Relaxed crystal structures

YBiFe6(BO3)8 (P2), relaxed in r2SCAN+U:
{"group": "P2", "cell": {"a": 6.086, "b": 9.588, "c": 7.5, "beta": 112.95}, "sites": [["Y", "1a", 0, 0.0017, 0], ["Bi", "1b", 0, 0.5003, 0.5], ["Fe", "1a", 0, 0.4521, 0], ["Fe", "1b", 0, 0.9517, 0.5], ["Fe", "2e", 0.4491, 0.2744, 0.2734], ["Fe", "2e", 0.4528, 0.7767, 0.7756], ["B", "1c", 0.5, 0.0519, 0], ["B", "1c", 0.5, 0.5008, 0], ["B", "1d", 0.5, 0.0012, 0.5], ["B", "1d", 0.5, 0.5516, 0.5], ["B", "2e", 0.0513, 0.7284, 0.2234], ["B", "2e", 0.0503, 0.2226, 0.726], ["O", "1c", 0.5, 0.6446, 0], ["O", "1c", 0.5, 0.9086, 0], ["O", "1d", 0.5, 0.1448, 0.5], ["O", "1d", 0.5, 0.4088, 0.5], ["O", "2e", 0.0239, 0.0803, 0.7142], ["O", "2e", 0.0345, 0.5856, 0.2091], ["O", "2e", 0.0914, 0.2971, 0.2038], ["O", "2e", 0.0931, 0.7971, 0.7037], ["O", "2e", 0.204, 0.8066, 0.1692], ["O", "2e", 0.2091, 0.2949, 0.6723], ["O", "2e", 0.3558, 0.4287, 0.0711], ["O", "2e", 0.3569, 0.9297, 0.5727], ["O", "2e", 0.3659, 0.1176, 0.0858], ["O", "2e", 0.3745, 0.6201, 0.5908]]}

FeVO3 (R-3), relaxed in r2SCAN+U:
{"group": "R-3", "cell": {"a": 5.045, "c": 13.794}, "sites": [["Fe", "6c", 0, 0, 0.358], ["V", "6c", 0, 0, 0.1513], ["O", "18f", 0.3071, 0.0047, 0.2489]]}

Fe2CrVO6 (R3), relaxed in r2SCAN+U:
{"group": "R3", "cell": {"a": 5.044, "c": 13.691}, "sites": [["Fe", "3a", 0, 0, 0.357], ["Fe", "3a", 0, 0, 0.6389], ["V", "3a", 0, 0, 0.1493], ["Cr", "3a", 0, 0, 0.8446], ["O", "9b", 0.3089, 0.0072, 0.2465], ["O", "9b", 0.6955, 0.9965, 0.7497]]}

LiFe2V3O8 (P4332), relaxed in r2SCAN+U:
{"group": "P4_332", "cell": {"a": 8.337}, "sites": [["Li", "4b", 0.625, 0.625, 0.625], ["V", "12d", 0.125, 0.3705, 0.8795], ["Fe", "8c", 0.999, 0.999, 0.999], ["O", "8c", 0.3846, 0.3846, 0.3846], ["O", "24e", 0.1166, 0.1264, 0.387]]}

LiFe2CrV2O8 (P43212), relaxed in r2SCAN+U:
{"group": "P4_32_12", "cell": {"a": 8.341, "c": 8.269}, "sites": [["Li", "4a", 0.1193, 0.1193, 0], ["Fe", "8b", 0.0038, 0.2494, 0.377], ["Cr", "4a", 0.6216, 0.6216, 0], ["V", "8b", 0.1262, 0.6296, 0.5078], ["O", "8b", 0.1176, 0.6381, 0.262], ["O", "8b", 0.1135, 0.3785, 0.992], ["O", "8b", 0.1125, 0.1376, 0.7493], ["O", "8b", 0.1278, 0.8678, 0.4894]]}

CoFeVO4 (P41), relaxed in r2SCAN+U:
{"group": "P4_1", "cell": {"a": 5.967, "c": 8.323}, "sites": [["V", "4a", -0.0022, 0.2535, 0], ["Co", "4a", 0.4971, 0.2556, -0.0007], ["Fe", "4a", 0.2487, 0.2471, 0.3749], ["O", "4a", 0.9878, 0.7513, 0.26], ["O", "4a", 0.5119, 0.2439, 0.2492], ["O", "4a", 0.0122, 0.7661, 0.7386], ["O", "4a", 0.4858, 0.2367, 0.7502]]}

NaFe2V3O8 (P43212), relaxed in r2SCAN+U:
{"group": "P4_32_12", "cell": {"a": 8.46, "c": 8.42}, "sites": [["Na", "4a", 0.1273, 0.1273, 0], ["Fe", "8b", 0.0007, 0.2512, 0.3767], ["V", "4a", 0.6238, 0.6238, 0], ["V", "8b", 0.1234, 0.6245, 0.4992], ["O", "8b", 0.1129, 0.633, 0.2566], ["O", "8b", 0.1146, 0.3909, 0.9837], ["O", "8b", 0.1079, 0.1351, 0.7322], ["O", "8b", 0.1396, 0.8546, 0.4853]]}

Na2Fe4CrV5O16 (C2221), relaxed in r2SCAN+U:
{"group": "C222_1", "cell": {"a": 11.928, "b": 11.939, "c": 8.431}, "sites": [["Na", "4a", 0.1225, 0, 0], ["Na", "4b", 0, 0.3779, 0.25], ["Cr", "4a", 0.6266, 0, 0], ["V", "4b", 0, 0.8737, 0.25], ["Fe", "8c", 0.1278, 0.1243, 0.3761], ["Fe", "8c", 0.1237, 0.3744, 0.6265], ["V", "8c", 0.3762, 0.2494, 0.5008], ["V", "8c", 0.2497, 0.1248, 0.7508], ["O", "8c", 0.3769, 0.2577, 0.2607], ["O", "8c", 0.2595, 0.1227, 0.5101], ["O", "8c", 0.2521, 0.1392, 0.9819], ["O", "8c", 0.1395, 0.2486, 0.2311], ["O", "8c", 0.123, 0.0168, 0.7354], ["O", "8c", 0.0163, 0.3779, 0.9852], ["O", "8c", 0.502, 0.3587, 0.4911], ["O", "8c", 0.3588, 0.999, 0.7371]]}

LiFe2CrV2O8 (Cm), relaxed in r2SCAN+U:
{"group": "Cm", "cell": {"a": 10.207, "b": 5.886, "c": 5.902, "beta": 124.81}, "sites": [["Li", "2a", 0, 0, 0], ["Fe", "2a", 0.2477, 0, 0.7444], ["Fe", "2a", 0.6281, 0, 0.8843], ["Cr", "2a", 0.6225, 0, 0.367], ["V", "4b", 0.3698, 0.2591, 0.3709], ["O", "2a", 0.8581, 0, 0.5883], ["O", "2a", 0.8665, 0, 0.1387], ["O", "4b", 0.1327, 0.2727, 0.1353], ["O", "2a", 0.3814, 0, 0.1441], ["O", "2a", 0.3798, 0, 0.6099], ["O", "4b", 0.6157, 0.2361, 0.6152]]}

LiFe2CrV2O8 (C2221), relaxed in r2SCAN+U:
{"group": "C222_1", "cell": {"a": 11.734, "b": 11.775, "c": 8.326}, "sites": [["Li", "4a", 0.1282, 0, 0], ["Li", "4b", 0, 0.3718, 0.25], ["V", "4a", 0.6191, 0, 0], ["V", "4b", 0, 0.8818, 0.25], ["Fe", "8c", 0.1259, 0.1272, 0.3761], ["Fe", "8c", 0.1254, 0.3723, 0.6266], ["Cr", "8c", 0.3766, 0.2524, 0.5034], ["V", "8c", 0.2533, 0.1217, 0.7541], ["O", "8c", 0.3735, 0.2613, 0.2624], ["O", "8c", 0.2611, 0.127, 0.507], ["O", "8c", 0.2453, 0.1316, 0.9928], ["O", "8c", 0.1314, 0.2556, 0.2377], ["O", "8c", 0.126, 0.0084, 0.7467], ["O", "8c", 0.0098, 0.3729, 0.9969], ["O", "8c", 0.496, 0.3678, 0.4871], ["O", "8c", 0.3693, 0.0043, 0.738]]}
